Relaxed structures from a DFT study of C2 adsorbed on Si-terminated MnP-type RhSi(011) (axes b < a < c)

They can include metastable forms and reference structures, such as a clean host or a free molecule. Learned potentials proposed many of the starting structures, and made any amorphous part.

A slab (C2Rh48Si48), relaxed in rev-vdW-DF2 with the first 48 atoms held:
98
Lattice="13.2151 0 0 -5.5688 11.9845 0 0 0 22.5" pbc="T T F"
Si 12.645 1.027 6
Si 5.431 1.414 6
Si 7.949 4.023 6
Si 0.735 4.41 6
Si 3.253 7.019 6
Si 9.255 7.406 6
Si -1.443 10.016 6
Si 4.559 10.403 6
Rh 10.353 0.718 6.726
Rh 1.421 2.201 6.726
Rh 5.657 3.714 6.726
Rh 9.94 5.197 6.726
Rh 0.961 6.71 6.726
Rh 5.244 8.194 6.726
Rh -3.735 9.707 6.726
Rh 0.548 11.19 6.726
Rh 3.475 0.243 6.992
Rh 7.711 1.756 6.992
Rh -1.221 3.239 6.992
Rh 3.015 4.752 6.992
Rh 7.298 6.235 6.992
Rh -1.681 7.748 6.992
Rh 2.602 9.231 6.992
Rh 6.838 10.744 6.992
Si 3.701 2.543 7.718
Si 9.702 2.93 7.718
Si -0.995 5.539 7.718
Si 5.006 5.926 7.718
Si 7.524 8.535 7.718
Si 0.31 8.922 7.718
Si 2.828 11.531 7.718
Si -4.386 11.918 7.718
Si 0.161 2.173 8.795
Si 6.162 2.559 8.795
Si 8.68 5.169 8.795
Si 1.466 5.556 8.795
Si 3.984 8.165 8.795
Si -3.23 8.552 8.795
Si -0.712 11.161 8.795
Si 5.289 11.548 8.795
Rh 6.848 0.35 9.521
Rh 11.084 1.863 9.521
Rh 2.152 3.346 9.521
Rh 6.388 4.859 9.521
Rh -2.544 6.343 9.521
Rh 1.692 7.856 9.521
Rh 5.975 9.339 9.521
Rh -3.004 10.852 9.521
Rh 8.444 2.92 9.726
Rh -0.47 4.39 9.74
Rh 3.748 5.924 9.728
Rh 8.051 7.396 9.739
Rh -0.951 8.92 9.73
Rh 3.348 10.386 9.738
Rh 7.586 11.928 9.744
Rh 4.215 1.384 9.777
Si 4.418 3.72 10.449
Si 9.127 0.712 10.473
Si 1.944 1.077 10.546
Si 10.456 4.07 10.492
Si -0.272 6.707 10.477
Si 5.751 7.082 10.481
Si 8.253 9.71 10.46
Si 1.05 10.074 10.492
Si 9.455 6.423 11.646
Si 5.591 0.458 11.669
Si 11.737 0.809 11.669
Si 0.944 3.423 11.671
Si 7.036 3.813 11.658
Si 2.307 6.822 11.651
Si 4.734 9.45 11.657
Si -2.4 9.851 11.679
Rh 7.708 1.588 12.242
Rh 3.019 4.632 12.241
Rh 6.826 10.555 12.237
Rh -1.361 3.171 12.287
Rh 7.144 6.17 12.259
Rh -1.687 7.591 12.255
Rh 2.439 9.171 12.279
Rh 3.319 0.227 12.44
Rh 5.033 2.664 12.444
Rh 9.251 4.164 12.521
Rh 0.325 5.637 12.484
Rh 4.538 7.17 12.504
Rh 8.825 8.58 12.458
Rh -0.161 10.163 12.521
Rh 4.145 11.637 12.489
Rh 0.744 1.122 12.574
Si 9.944 1.949 13.037
Si 5.259 4.957 13.034
Si 0.536 7.945 13.04
Si 1.839 11.348 13.044
Si -1.967 5.354 13.055
Si 6.519 8.339 13.058
Si 2.797 2.575 13.21
Si -4.271 10.726 13.224
C 2.215 1.27 14.309
C -3.584 11.971 14.315

A slab (C2Rh48Si48), relaxed in rev-vdW-DF2 with the first 48 atoms held:
98
Lattice="13.2151 0 0 -5.5688 11.9845 0 0 0 22.5" pbc="T T F"
Si 12.645 1.027 6
Si 5.431 1.414 6
Si 7.949 4.023 6
Si 0.735 4.41 6
Si 3.253 7.019 6
Si 9.255 7.406 6
Si -1.443 10.016 6
Si 4.559 10.403 6
Rh 10.353 0.718 6.726
Rh 1.421 2.201 6.726
Rh 5.657 3.714 6.726
Rh 9.94 5.197 6.726
Rh 0.961 6.71 6.726
Rh 5.244 8.194 6.726
Rh -3.735 9.707 6.726
Rh 0.548 11.19 6.726
Rh 3.475 0.243 6.992
Rh 7.711 1.756 6.992
Rh -1.221 3.239 6.992
Rh 3.015 4.752 6.992
Rh 7.298 6.235 6.992
Rh -1.681 7.748 6.992
Rh 2.602 9.231 6.992
Rh 6.838 10.744 6.992
Si 3.701 2.543 7.718
Si 9.702 2.93 7.718
Si -0.995 5.539 7.718
Si 5.006 5.926 7.718
Si 7.524 8.535 7.718
Si 0.31 8.922 7.718
Si 2.828 11.531 7.718
Si -4.386 11.918 7.718
Si 0.161 2.173 8.795
Si 6.162 2.559 8.795
Si 8.68 5.169 8.795
Si 1.466 5.556 8.795
Si 3.984 8.165 8.795
Si -3.23 8.552 8.795
Si -0.712 11.161 8.795
Si 5.289 11.548 8.795
Rh 6.848 0.35 9.521
Rh 11.084 1.863 9.521
Rh 2.152 3.346 9.521
Rh 6.388 4.859 9.521
Rh -2.544 6.343 9.521
Rh 1.692 7.856 9.521
Rh 5.975 9.339 9.521
Rh -3.004 10.852 9.521
Rh 4.226 1.4 9.733
Rh 8.443 2.92 9.736
Rh -0.478 4.395 9.728
Rh 3.741 5.915 9.728
Rh -0.949 8.911 9.737
Rh 3.351 10.388 9.736
Rh 7.567 11.909 9.732
Rh 8.046 7.386 9.768
Si 9.127 0.709 10.494
Si 1.929 1.088 10.484
Si 4.404 3.72 10.492
Si 10.426 4.085 10.511
Si -0.266 6.699 10.491
Si 5.751 7.073 10.472
Si 8.246 9.71 10.482
Si 1.058 10.073 10.486
Si 6.972 3.774 11.593
Si 9.477 6.484 11.638
Si 5.626 0.469 11.659
Si 11.703 0.807 11.665
Si 0.927 3.481 11.665
Si 2.323 6.789 11.666
Si 4.754 9.466 11.67
Si -2.37 9.798 11.667
Rh -1.399 3.195 12.242
Rh 3.317 0.181 12.272
Rh 7.724 1.597 12.264
Rh 3.019 4.58 12.314
Rh 7.185 6.115 12.267
Rh -1.675 7.582 12.283
Rh 2.46 9.169 12.266
Rh 6.836 10.579 12.275
Rh 0.711 1.184 12.499
Rh 5.014 2.643 12.46
Rh 0.324 5.651 12.52
Rh 4.557 7.14 12.46
Rh 8.838 8.643 12.487
Rh -0.142 10.167 12.511
Rh 4.149 11.65 12.526
Rh 9.224 4.211 12.752
Si 0.561 7.957 13.047
Si -4.149 10.951 13.035
Si 9.948 1.977 13.073
Si 2.711 2.354 13.055
Si -1.955 5.359 13.097
Si 6.526 8.337 13.052
Si 1.846 11.35 13.063
Si 5.189 4.937 13.284
C 7.846 4.746 14.083
C 6.647 5.077 14.383
